Relaxed surfaces of VScO3 (Ibca)

Miller indices refer to the conventional cell with roughly a = 9.6 Å, b = 9.6 Å, c = 9.6 Å. A slab's termination, or an adsorbate's site, needn't be the most stable one. Unless it was free, the lattice is the bulk crystal's, which may come from another functional.

A (111) slab with OH added as an adsorbate (HO73Sc24V24, net moment 47 μB), relaxed in r2SCAN with the first 40 atoms held:
122
Lattice="13.5106 0 0 6.7302 11.83 0 0 0 22.4714" pbc="T T F"
O 18.722 11.192 6.248
O 13.478 2.124 6.304
O 8.314 11.064 6.347
O 6.632 8.235 6.502
O 6.497 2.305 6.643
O 10.349 2.399 6.639
O 8.54 5.02 6.649
O 3.554 2.022 6.654
O 5.174 5.257 6.687
O 11.581 4.855 6.775
O 17.198 7.964 6.766
O 11.844 11.333 6.763
Sc 8.478 3 7.024
Sc 6.975 6.314 7.025
V 13.548 0.182 7.084
Sc 10.521 0.422 7.137
V 4.839 3.352 7.134
Sc 1.68 2.783 7.162
V 8.144 9.291 7.15
Sc 3.208 0.058 7.336
V 6.631 0.542 7.259
V 12.112 3.038 7.319
V 10.149 5.999 7.265
V 3.541 6.16 7.314
Sc 18.611 9.398 7.263
Sc 13.185 5.956 7.501
O 11.661 7.385 7.496
Sc 11.893 9.404 7.501
O 15.04 6.851 7.567
V 15.599 8.82 7.551
O 13.916 9.741 7.599
O 8.501 0.894 7.791
O 3.051 4.272 7.827
O 8.706 7.418 7.768
O 16.789 10.35 7.919
O 13.839 4.072 8.014
O 9.88 9.828 8.02
O 12.08 1.094 8.212
O 6.779 10.252 8.227
O 1.539 1.114 8.273
O 5.322 3.248 8.991
O 8.315 3.321 8.991
O 6.636 6.08 9.023
O 6.495 0.292 9.205
O 11.748 3.471 9.338
O 10.299 5.887 9.265
O 3.666 6.401 9.311
O 3.717 0.163 9.421
O 13.195 6.164 9.5
O 15.43 8.849 9.539
O 18.377 8.838 9.511
O 12.013 9.23 9.503
Sc 8.486 6.912 9.747
V 8.247 1.297 9.768
Sc 3.64 4.347 9.816
Sc 15.192 6.809 9.788
V 11.593 7.314 9.785
Sc 13.841 10.199 9.777
V 6.788 4.181 9.982
V 13.55 4.183 9.983
V 10.17 10.091 9.961
V 16.928 10.093 10.003
Sc 9.946 4.011 10.144
V 1.992 1.032 10.172
Sc 5.088 1.448 10.205
Sc 11.913 1.562 10.171
V 5.342 7.08 10.195
Sc 6.523 10.022 10.278
O 13.895 2.222 10.456
O 9.876 8.172 10.506
O 8.368 10.94 10.518
O 15.418 11.357 10.545
O 18.403 11.352 10.464
O 9.915 1.962 10.641
O 15.35 4.913 10.641
O 3.292 2.488 10.675
O 7.094 8.064 10.767
O 6.94 2.284 10.939
O 5.265 5.051 10.976
O 8.267 5.122 10.967
O 12.068 7.258 11.683
O 15.045 7.288 11.753
O 13.477 9.891 11.786
O 10.538 10.289 11.834
O 13.269 4.313 11.971
O 10.534 4.087 12.127
O 17.026 9.851 12.1
O 4.861 0.973 12.178
O 5.086 7.478 12.184
O 1.918 1.039 12.356
O 12.043 1.523 12.406
O 6.46 10.537 12.422
V 18.258 11.371 12.448
Sc 13.914 2.418 12.464
V 10.042 2.185 12.649
V 15.001 5.331 12.636
Sc 10.387 8.267 12.596
Sc 8.639 10.837 12.633
V 3.441 2.327 12.692
V 6.972 7.818 12.708
Sc 15.161 10.824 12.683
V 8.743 4.988 12.823
Sc 11.897 5.583 12.781
Sc 16.606 7.932 12.813
Sc 6.579 2.04 12.937
Sc 5.115 5.357 12.948
V 13.575 8.204 12.905
V 11.997 10.897 13.009
O 9.863 0.396 13.209
O 15.51 3.518 13.199
O 8.5 8.84 13.167
O 8.403 3.095 13.272
O 5.047 3.351 13.316
O 7.092 6.054 13.325
O 10.036 6.327 13.293
O 16.752 5.98 13.351
O 6.87 0.096 13.483
O 13.602 6.349 13.623
O 12.031 9.045 13.664
O 15.02 8.961 13.721
O 10.301 11.282 14.12
H 10.328 10.871 14.989

A (111) slab with O added as an adsorbate (O73Sc24V24, net moment 46 μB), relaxed in r2SCAN with the first 40 atoms held:
121
Lattice="13.5106 0 0 6.7302 11.83 0 0 0 22.4714" pbc="T T F"
O 18.722 11.192 6.248
O 13.478 2.124 6.304
O 8.314 11.064 6.347
O 6.632 8.235 6.502
O 6.497 2.305 6.643
O 10.349 2.399 6.639
O 8.54 5.02 6.649
O 3.554 2.022 6.654
O 5.174 5.257 6.687
O 11.581 4.855 6.775
O 17.198 7.964 6.766
O 11.844 11.333 6.763
Sc 8.478 3 7.024
Sc 6.975 6.314 7.025
V 13.548 0.182 7.084
Sc 10.521 0.422 7.137
V 4.839 3.352 7.134
Sc 1.68 2.783 7.162
V 8.144 9.291 7.15
Sc 3.208 0.058 7.336
V 6.631 0.542 7.259
V 12.112 3.038 7.319
V 10.149 5.999 7.265
V 3.541 6.16 7.314
Sc 18.611 9.398 7.263
Sc 13.185 5.956 7.501
O 11.661 7.385 7.496
Sc 11.893 9.404 7.501
O 15.04 6.851 7.567
V 15.599 8.82 7.551
O 13.916 9.741 7.599
O 8.501 0.894 7.791
O 3.051 4.272 7.827
O 8.706 7.418 7.768
O 16.789 10.35 7.919
O 13.839 4.072 8.014
O 9.88 9.828 8.02
O 12.08 1.094 8.212
O 6.779 10.252 8.227
O 1.539 1.114 8.273
O 5.318 3.244 8.993
O 8.316 3.325 8.992
O 6.637 6.079 9.024
O 6.49 0.297 9.205
O 11.75 3.472 9.344
O 10.294 5.893 9.269
O 3.662 6.394 9.314
O 3.716 0.157 9.436
O 13.191 6.165 9.497
O 15.442 8.838 9.528
O 18.374 8.832 9.491
O 12.006 9.233 9.506
Sc 8.48 6.913 9.748
V 8.246 1.293 9.769
Sc 3.633 4.347 9.816
Sc 15.184 6.806 9.791
V 11.591 7.315 9.79
Sc 13.855 10.19 9.773
V 6.789 4.182 9.984
V 13.544 4.18 9.987
V 10.175 10.092 9.98
V 16.912 10.096 9.995
Sc 9.946 4.014 10.15
V 1.992 1.034 10.171
Sc 5.098 1.454 10.192
Sc 11.909 1.558 10.173
V 5.331 7.072 10.199
Sc 6.481 9.998 10.243
O 13.895 2.204 10.471
O 9.867 8.19 10.523
O 8.338 10.932 10.498
O 15.437 11.367 10.509
O 18.393 11.35 10.452
O 9.917 1.968 10.645
O 15.339 4.898 10.63
O 3.285 2.476 10.681
O 7.088 8.06 10.769
O 6.94 2.288 10.941
O 5.261 5.045 10.973
O 8.264 5.125 10.97
O 12.037 7.229 11.685
O 15.012 7.282 11.747
O 13.593 9.803 11.726
O 10.494 10.307 11.931
O 13.256 4.302 11.975
O 10.528 4.088 12.135
O 17.016 9.842 12.08
O 4.865 0.967 12.17
O 5.076 7.474 12.181
O 1.925 1.003 12.418
O 12.04 1.517 12.409
O 6.427 10.507 12.398
V 18.215 11.364 12.436
Sc 13.907 2.408 12.473
Sc 8.487 10.802 12.538
V 10.046 2.179 12.65
V 14.978 5.343 12.635
Sc 10.355 8.265 12.598
V 3.431 2.361 12.694
V 6.944 7.804 12.712
Sc 15.137 10.782 12.706
V 8.737 4.989 12.829
Sc 11.889 5.572 12.804
Sc 16.56 7.938 12.828
Sc 6.608 2.047 12.945
Sc 5.098 5.357 12.946
V 13.49 8.22 12.901
V 11.835 11.104 13.148
O 9.858 0.39 13.195
O 15.507 3.517 13.187
O 8.478 8.839 13.17
O 8.407 3.095 13.278
O 5.046 3.344 13.305
O 7.079 6.048 13.327
O 16.739 5.97 13.327
O 10.021 6.329 13.306
O 6.874 0.102 13.457
O 13.607 6.336 13.637
O 12.097 8.946 13.66
O 15.036 8.954 13.728
O 10.82 11.388 14.357

A (111) slab with O added as an adsorbate (O73Sc24V24, net moment 46 μB), relaxed in r2SCAN with the first 40 atoms held:
121
Lattice="13.5106 0 0 6.7302 11.83 0 0 0 22.4714" pbc="T T F"
O 18.722 11.192 6.248
O 13.478 2.124 6.304
O 8.314 11.064 6.347
O 6.632 8.235 6.502
O 6.497 2.305 6.643
O 10.349 2.399 6.639
O 8.54 5.02 6.649
O 3.554 2.022 6.654
O 5.174 5.257 6.687
O 11.581 4.855 6.775
O 17.198 7.964 6.766
O 11.844 11.333 6.763
Sc 8.478 3 7.024
Sc 6.975 6.314 7.025
V 13.548 0.182 7.084
Sc 10.521 0.422 7.137
V 4.839 3.352 7.134
Sc 1.68 2.783 7.162
V 8.144 9.291 7.15
Sc 3.208 0.058 7.336
V 6.631 0.542 7.259
V 12.112 3.038 7.319
V 10.149 5.999 7.265
V 3.541 6.16 7.314
Sc 18.611 9.398 7.263
Sc 13.185 5.956 7.501
O 11.661 7.385 7.496
Sc 11.893 9.404 7.501
O 15.04 6.851 7.567
V 15.599 8.82 7.551
O 13.916 9.741 7.599
O 8.501 0.894 7.791
O 3.051 4.272 7.827
O 8.706 7.418 7.768
O 16.789 10.35 7.919
O 13.839 4.072 8.014
O 9.88 9.828 8.02
O 12.08 1.094 8.212
O 6.779 10.252 8.227
O 1.539 1.114 8.273
O 5.32 3.244 8.993
O 8.314 3.325 8.992
O 6.638 6.08 9.027
O 6.489 0.294 9.203
O 11.75 3.475 9.344
O 10.293 5.895 9.27
O 3.666 6.391 9.314
O 3.712 0.158 9.433
O 13.194 6.169 9.502
O 15.455 8.832 9.518
O 18.377 8.832 9.493
O 12.002 9.239 9.505
V 8.244 1.288 9.769
Sc 3.638 4.344 9.813
Sc 15.192 6.808 9.797
Sc 8.48 6.916 9.751
V 11.588 7.319 9.791
Sc 13.865 10.178 9.759
V 6.79 4.182 9.987
V 13.544 4.182 9.987
V 10.169 10.093 9.976
V 16.911 10.095 9.996
Sc 9.942 4.013 10.147
V 1.988 1.034 10.171
Sc 5.095 1.45 10.19
Sc 11.908 1.558 10.173
V 5.331 7.072 10.206
Sc 6.481 9.999 10.246
O 13.891 2.208 10.472
O 9.866 8.195 10.526
O 8.332 10.935 10.501
O 15.433 11.364 10.506
O 18.392 11.351 10.456
O 9.917 1.967 10.642
O 15.342 4.894 10.632
O 3.284 2.476 10.678
O 7.088 8.061 10.774
O 6.938 2.28 10.942
O 5.262 5.041 10.978
O 8.265 5.125 10.973
O 12.01 7.23 11.691
O 13.686 9.673 11.677
O 15.069 7.266 11.757
O 10.482 10.324 11.924
O 13.264 4.308 11.984
O 10.527 4.09 12.133
O 17.019 9.835 12.085
O 4.854 0.962 12.164
O 5.084 7.465 12.191
O 1.918 1.009 12.409
O 12.034 1.52 12.413
O 6.423 10.516 12.404
V 18.208 11.362 12.437
Sc 13.904 2.411 12.473
V 10.041 2.17 12.647
V 15.016 5.334 12.623
Sc 10.372 8.284 12.608
Sc 8.482 10.81 12.55
V 3.437 2.347 12.691
V 6.956 7.798 12.715
Sc 15.129 10.749 12.715
V 8.739 4.988 12.834
Sc 11.875 5.572 12.786
Sc 6.604 2.02 12.94
Sc 16.578 7.94 12.861
V 13.515 8.193 12.908
Sc 5.109 5.347 12.952
O 9.84 0.384 13.189
O 2.005 3.515 13.184
O 8.483 8.843 13.174
V 11.763 11.094 13.188
O 8.403 3.087 13.274
O 5.054 3.329 13.303
O 7.086 6.042 13.335
O 10.026 6.331 13.322
O 6.832 0.053 13.44
O 16.753 5.96 13.358
O 13.617 6.383 13.59
O 12.114 9.087 13.613
O 15.047 8.953 13.774
O 10.697 11.43 14.346

A (111) slab with O2H added as an adsorbate (HO74Sc24V24, net moment 47 μB), relaxed in r2SCAN with the first 40 atoms held:
123
Lattice="13.5106 0 0 6.7302 11.83 0 0 0 22.4714" pbc="T T F"
O 18.722 11.192 6.248
O 13.478 2.124 6.304
O 8.314 11.064 6.347
O 6.632 8.235 6.502
O 6.497 2.305 6.643
O 10.349 2.399 6.639
O 8.54 5.02 6.649
O 3.554 2.022 6.654
O 5.174 5.257 6.687
O 11.581 4.855 6.775
O 17.198 7.964 6.766
O 11.844 11.333 6.763
Sc 8.478 3 7.024
Sc 6.975 6.314 7.025
V 13.548 0.182 7.084
Sc 10.521 0.422 7.137
V 4.839 3.352 7.134
Sc 1.68 2.783 7.162
V 8.144 9.291 7.15
Sc 3.208 0.058 7.336
V 6.631 0.542 7.259
V 12.112 3.038 7.319
V 10.149 5.999 7.265
V 3.541 6.16 7.314
Sc 18.611 9.398 7.263
Sc 13.185 5.956 7.501
O 11.661 7.385 7.496
Sc 11.893 9.404 7.501
O 15.04 6.851 7.567
V 15.599 8.82 7.551
O 13.916 9.741 7.599
O 8.501 0.894 7.791
O 3.051 4.272 7.827
O 8.706 7.418 7.768
O 16.789 10.35 7.919
O 13.839 4.072 8.014
O 9.88 9.828 8.02
O 12.08 1.094 8.212
O 6.779 10.252 8.227
O 1.539 1.114 8.273
O 5.323 3.247 8.99
O 8.315 3.321 8.991
O 6.635 6.08 9.024
O 6.495 0.289 9.204
O 11.748 3.473 9.34
O 10.295 5.888 9.266
O 3.666 6.398 9.311
O 3.716 0.159 9.423
O 13.194 6.166 9.502
O 15.43 8.848 9.537
O 18.377 8.837 9.507
O 12.013 9.231 9.505
Sc 8.484 6.913 9.747
V 8.248 1.292 9.767
Sc 3.639 4.346 9.814
Sc 15.193 6.809 9.791
V 11.589 7.313 9.787
Sc 13.843 10.198 9.776
V 6.788 4.181 9.983
V 13.549 4.182 9.984
V 10.173 10.091 9.966
V 16.925 10.095 10.001
Sc 9.944 4.011 10.144
V 1.99 1.029 10.171
Sc 5.09 1.445 10.2
Sc 11.911 1.561 10.171
V 5.338 7.078 10.2
Sc 6.513 10.016 10.271
O 13.893 2.216 10.46
O 9.872 8.18 10.508
O 8.361 10.935 10.516
O 15.42 11.356 10.54
O 18.402 11.353 10.46
O 9.915 1.962 10.642
O 15.349 4.906 10.638
O 3.291 2.482 10.672
O 7.091 8.062 10.77
O 6.941 2.282 10.938
O 5.263 5.046 10.978
O 8.266 5.122 10.969
O 12.045 7.254 11.689
O 15.059 7.286 11.752
O 13.481 9.884 11.786
O 10.53 10.301 11.85
O 13.268 4.308 11.971
O 10.53 4.085 12.129
O 17.031 9.85 12.089
O 4.872 0.962 12.168
O 5.09 7.473 12.19
O 1.918 1.031 12.361
O 12.038 1.524 12.408
O 6.456 10.546 12.417
V 18.251 11.373 12.445
Sc 13.91 2.415 12.464
V 10.039 2.182 12.649
V 15.01 5.326 12.633
Sc 10.378 8.272 12.603
Sc 8.598 10.83 12.613
V 3.439 2.325 12.683
V 6.97 7.803 12.709
Sc 15.171 10.798 12.699
V 8.741 4.985 12.827
Sc 11.89 5.579 12.779
Sc 16.6 7.939 12.835
Sc 6.576 2.037 12.931
V 13.578 8.177 12.904
Sc 5.112 5.353 12.95
V 12.023 10.874 13.02
O 9.855 0.393 13.209
O 2.007 3.51 13.195
O 8.493 8.841 13.155
O 8.397 3.089 13.272
O 5.05 3.339 13.316
O 7.089 6.044 13.33
O 10.031 6.326 13.299
O 16.754 5.975 13.356
O 6.841 0.074 13.5
O 13.606 6.342 13.616
O 15.052 8.983 13.736
O 12.022 9.098 13.652
O 10.381 11.357 14.088
O 10.249 10.799 15.422
H 10.657 11.494 15.954

A (111) slab with O2H added as an adsorbate (HO74Sc24V24, net moment 47 μB), relaxed in r2SCAN with the first 40 atoms held:
123
Lattice="13.5106 0 0 6.7302 11.83 0 0 0 22.4714" pbc="T T F"
O 18.722 11.192 6.248
O 13.478 2.124 6.304
O 8.314 11.064 6.347
O 6.632 8.235 6.502
O 6.497 2.305 6.643
O 10.349 2.399 6.639
O 8.54 5.02 6.649
O 3.554 2.022 6.654
O 5.174 5.257 6.687
O 11.581 4.855 6.775
O 17.198 7.964 6.766
O 11.844 11.333 6.763
Sc 8.478 3 7.024
Sc 6.975 6.314 7.025
V 13.548 0.182 7.084
Sc 10.521 0.422 7.137
V 4.839 3.352 7.134
Sc 1.68 2.783 7.162
V 8.144 9.291 7.15
Sc 3.208 0.058 7.336
V 6.631 0.542 7.259
V 12.112 3.038 7.319
V 10.149 5.999 7.265
V 3.541 6.16 7.314
Sc 18.611 9.398 7.263
Sc 13.185 5.956 7.501
O 11.661 7.385 7.496
Sc 11.893 9.404 7.501
O 15.04 6.851 7.567
V 15.599 8.82 7.551
O 13.916 9.741 7.599
O 8.501 0.894 7.791
O 3.051 4.272 7.827
O 8.706 7.418 7.768
O 16.789 10.35 7.919
O 13.839 4.072 8.014
O 9.88 9.828 8.02
O 12.08 1.094 8.212
O 6.779 10.252 8.227
O 1.539 1.114 8.273
O 5.322 3.247 8.991
O 8.315 3.321 8.992
O 6.636 6.08 9.024
O 6.495 0.29 9.204
O 11.749 3.472 9.342
O 10.295 5.888 9.267
O 3.667 6.398 9.311
O 3.718 0.16 9.421
O 13.194 6.167 9.502
O 15.428 8.848 9.538
O 18.377 8.837 9.506
O 12.014 9.23 9.503
Sc 8.482 6.912 9.747
V 8.248 1.291 9.768
Sc 3.639 4.347 9.815
Sc 15.194 6.808 9.794
V 11.59 7.312 9.786
Sc 13.842 10.198 9.778
V 6.788 4.182 9.984
V 13.549 4.18 9.985
V 10.176 10.091 9.96
V 16.924 10.094 10
Sc 9.944 4.01 10.145
V 1.992 1.03 10.171
Sc 5.091 1.448 10.197
Sc 11.912 1.56 10.172
V 5.337 7.078 10.202
Sc 6.512 10.015 10.268
O 13.894 2.209 10.465
O 9.871 8.183 10.502
O 8.362 10.935 10.515
O 15.419 11.354 10.539
O 18.402 11.352 10.459
O 9.914 1.96 10.641
O 15.347 4.903 10.635
O 3.291 2.481 10.675
O 7.092 8.063 10.77
O 6.94 2.282 10.94
O 5.263 5.05 10.976
O 8.266 5.122 10.969
O 12.043 7.26 11.694
O 15.065 7.282 11.753
O 13.462 9.892 11.788
O 10.535 10.303 11.842
O 13.266 4.302 11.969
O 10.527 4.083 12.131
O 17.034 9.85 12.082
O 4.871 0.956 12.164
O 5.092 7.475 12.192
O 1.925 1.024 12.378
O 12.036 1.522 12.41
O 6.458 10.543 12.415
V 18.249 11.37 12.444
Sc 13.91 2.411 12.469
V 10.037 2.178 12.649
V 15.01 5.325 12.634
Sc 10.378 8.273 12.589
Sc 8.595 10.826 12.605
V 3.438 2.329 12.69
V 6.969 7.806 12.711
Sc 15.172 10.787 12.703
V 8.741 4.986 12.828
Sc 11.89 5.575 12.78
Sc 16.594 7.944 12.845
Sc 6.575 2.042 12.933
Sc 5.11 5.359 12.95
V 13.57 8.167 12.892
V 12.024 10.899 13.009
O 9.85 0.391 13.207
O 2.009 3.509 13.19
O 8.499 8.842 13.154
O 8.395 3.088 13.27
O 5.052 3.342 13.3
O 7.092 6.048 13.33
O 10.031 6.329 13.297
O 16.754 5.971 13.354
O 6.824 0.066 13.493
O 13.602 6.328 13.618
O 15.068 9.001 13.731
O 11.984 9.134 13.696
O 10.464 11.321 14.111
H 11.002 9.906 15.241
O 10.455 10.697 15.421

A (111) slab with OH added as an adsorbate (HO73Sc24V24, net moment 47 μB), relaxed in r2SCAN with the first 40 atoms held:
122
Lattice="13.5106 0 0 6.7302 11.83 0 0 0 22.4714" pbc="T T F"
O 18.722 11.192 6.248
O 13.478 2.124 6.304
O 8.314 11.064 6.347
O 6.632 8.235 6.502
O 6.497 2.305 6.643
O 10.349 2.399 6.639
O 8.54 5.02 6.649
O 3.554 2.022 6.654
O 5.174 5.257 6.687
O 11.581 4.855 6.775
O 17.198 7.964 6.766
O 11.844 11.333 6.763
Sc 8.478 3 7.024
Sc 6.975 6.314 7.025
V 13.548 0.182 7.084
Sc 10.521 0.422 7.137
V 4.839 3.352 7.134
Sc 1.68 2.783 7.162
V 8.144 9.291 7.15
Sc 3.208 0.058 7.336
V 6.631 0.542 7.259
V 12.112 3.038 7.319
V 10.149 5.999 7.265
V 3.541 6.16 7.314
Sc 18.611 9.398 7.263
Sc 13.185 5.956 7.501
O 11.661 7.385 7.496
Sc 11.893 9.404 7.501
O 15.04 6.851 7.567
V 15.599 8.82 7.551
O 13.916 9.741 7.599
O 8.501 0.894 7.791
O 3.051 4.272 7.827
O 8.706 7.418 7.768
O 16.789 10.35 7.919
O 13.839 4.072 8.014
O 9.88 9.828 8.02
O 12.08 1.094 8.212
O 6.779 10.252 8.227
O 1.539 1.114 8.273
O 5.306 3.23 9
O 8.302 3.316 8.994
O 6.64 6.073 9.035
O 6.488 0.292 9.2
O 10.301 5.889 9.274
O 3.675 6.381 9.327
O 3.709 0.159 9.431
O 11.735 3.479 9.383
O 13.197 6.195 9.483
O 15.431 8.832 9.532
O 18.379 8.807 9.495
O 12.011 9.252 9.508
Sc 13.856 10.204 9.745
V 8.239 1.289 9.771
Sc 3.637 4.331 9.811
Sc 15.182 6.794 9.785
Sc 8.501 6.875 9.767
V 11.595 7.322 9.8
V 6.806 4.177 10.007
V 13.519 4.175 9.982
V 10.153 10.1 9.969
V 16.909 10.082 9.983
V 1.985 1.035 10.164
Sc 5.089 1.441 10.209
Sc 11.895 1.556 10.168
Sc 9.901 4.026 10.184
V 5.342 7.048 10.229
Sc 6.456 9.984 10.223
O 18.381 11.343 10.426
O 13.877 2.148 10.485
O 9.869 8.218 10.493
O 8.304 10.937 10.454
O 15.453 11.355 10.502
O 9.902 1.962 10.649
O 15.314 4.862 10.575
O 3.277 2.456 10.699
O 7.101 8.044 10.772
O 6.923 2.266 10.933
O 5.265 5.019 10.986
O 8.26 5.09 10.985
O 15.031 7.243 11.747
O 12.083 7.25 11.688
O 13.535 9.908 11.735
O 13.172 4.274 11.933
O 10.425 10.374 11.941
O 17.049 9.804 12.043
O 4.865 0.924 12.195
O 10.445 4.075 12.185
O 5.167 7.413 12.262
O 12.011 1.514 12.408
O 6.4 10.538 12.365
V 18.215 11.358 12.409
O 1.91 0.975 12.483
Sc 13.876 2.392 12.468
Sc 8.412 10.799 12.469
V 10.025 2.128 12.646
V 14.953 5.308 12.617
Sc 10.404 8.334 12.566
V 3.412 2.351 12.704
V 7.098 7.692 12.668
Sc 15.212 10.753 12.701
Sc 11.842 5.572 12.838
Sc 16.595 7.905 12.829
V 12.171 10.884 12.805
Sc 6.583 2.006 12.935
V 13.55 8.155 12.871
Sc 5.105 5.313 12.953
O 9.962 6.444 13.039
V 8.827 4.923 13.097
O 9.893 0.338 13.223
O 15.477 3.499 13.165
O 8.442 8.852 13.206
O 8.378 2.954 13.251
O 5.019 3.307 13.337
O 7.189 5.88 13.304
O 16.736 5.914 13.282
O 6.947 0.085 13.458
O 13.597 6.22 13.639
O 12.014 9.125 13.612
O 15.115 8.955 13.711
O 9.624 4.696 14.763
H 9.329 3.869 15.165

A (111) slab with OH added as an adsorbate (HO73Sc24V24, net moment 47 μB), relaxed in r2SCAN with the first 40 atoms held:
122
Lattice="13.5106 0 0 6.7302 11.83 0 0 0 22.4714" pbc="T T F"
O 18.722 11.192 6.248
O 13.478 2.124 6.304
O 8.314 11.064 6.347
O 6.632 8.235 6.502
O 6.497 2.305 6.643
O 10.349 2.399 6.639
O 8.54 5.02 6.649
O 3.554 2.022 6.654
O 5.174 5.257 6.687
O 11.581 4.855 6.775
O 17.198 7.964 6.766
O 11.844 11.333 6.763
Sc 8.478 3 7.024
Sc 6.975 6.314 7.025
V 13.548 0.182 7.084
Sc 10.521 0.422 7.137
V 4.839 3.352 7.134
Sc 1.68 2.783 7.162
V 8.144 9.291 7.15
Sc 3.208 0.058 7.336
V 6.631 0.542 7.259
V 12.112 3.038 7.319
V 10.149 5.999 7.265
V 3.541 6.16 7.314
Sc 18.611 9.398 7.263
Sc 13.185 5.956 7.501
O 11.661 7.385 7.496
Sc 11.893 9.404 7.501
O 15.04 6.851 7.567
V 15.599 8.82 7.551
O 13.916 9.741 7.599
O 8.501 0.894 7.791
O 3.051 4.272 7.827
O 8.706 7.418 7.768
O 16.789 10.35 7.919
O 13.839 4.072 8.014
O 9.88 9.828 8.02
O 12.08 1.094 8.212
O 6.779 10.252 8.227
O 1.539 1.114 8.273
O 5.307 3.23 8.999
O 8.306 3.319 8.995
O 6.638 6.074 9.035
O 6.489 0.293 9.2
O 10.301 5.887 9.274
O 3.676 6.382 9.327
O 3.709 0.156 9.432
O 11.735 3.48 9.387
O 13.197 6.195 9.483
O 15.431 8.832 9.532
O 18.378 8.807 9.495
O 12.009 9.251 9.509
Sc 13.855 10.205 9.747
V 8.24 1.29 9.772
Sc 3.637 4.33 9.81
Sc 15.182 6.795 9.785
Sc 8.499 6.874 9.764
V 11.593 7.321 9.798
V 6.806 4.178 10.005
V 13.52 4.173 9.98
V 10.151 10.098 9.971
V 16.907 10.082 9.983
V 1.985 1.034 10.163
Sc 5.089 1.441 10.207
Sc 11.894 1.557 10.169
Sc 9.9 4.027 10.193
V 5.34 7.049 10.232
Sc 6.454 9.987 10.22
O 18.379 11.344 10.427
O 13.877 2.147 10.484
O 9.866 8.214 10.499
O 8.303 10.936 10.454
O 15.455 11.358 10.499
O 15.315 4.861 10.573
O 9.902 1.966 10.654
O 3.277 2.456 10.697
O 7.099 8.049 10.766
O 6.923 2.266 10.931
O 5.264 5.019 10.985
O 8.261 5.096 10.985
O 12.076 7.246 11.687
O 15.03 7.244 11.747
O 13.537 9.913 11.736
O 13.173 4.27 11.929
O 10.421 10.368 11.944
O 17.047 9.804 12.043
O 4.862 0.923 12.193
O 10.44 4.08 12.203
O 5.164 7.41 12.261
O 12.013 1.512 12.41
O 6.399 10.535 12.366
V 18.213 11.356 12.41
O 1.909 0.972 12.484
Sc 13.877 2.39 12.467
Sc 8.411 10.799 12.468
V 14.956 5.306 12.616
Sc 10.404 8.328 12.573
V 10.03 2.129 12.652
V 3.412 2.351 12.702
V 7.097 7.698 12.656
Sc 15.209 10.752 12.708
Sc 11.856 5.573 12.831
Sc 16.592 7.907 12.832
V 12.168 10.886 12.808
Sc 6.582 2.006 12.933
V 13.548 8.155 12.871
Sc 5.101 5.313 12.951
V 8.819 4.929 13.11
O 9.973 6.43 13.08
O 9.892 0.338 13.225
O 15.477 3.496 13.166
O 8.439 8.845 13.207
O 8.371 2.966 13.251
O 5.018 3.308 13.335
O 7.188 5.882 13.297
O 16.736 5.913 13.283
O 6.946 0.089 13.462
O 13.601 6.214 13.642
O 12.01 9.121 13.612
O 15.12 8.958 13.715
O 9.533 4.688 14.8
H 9.2 3.857 15.16
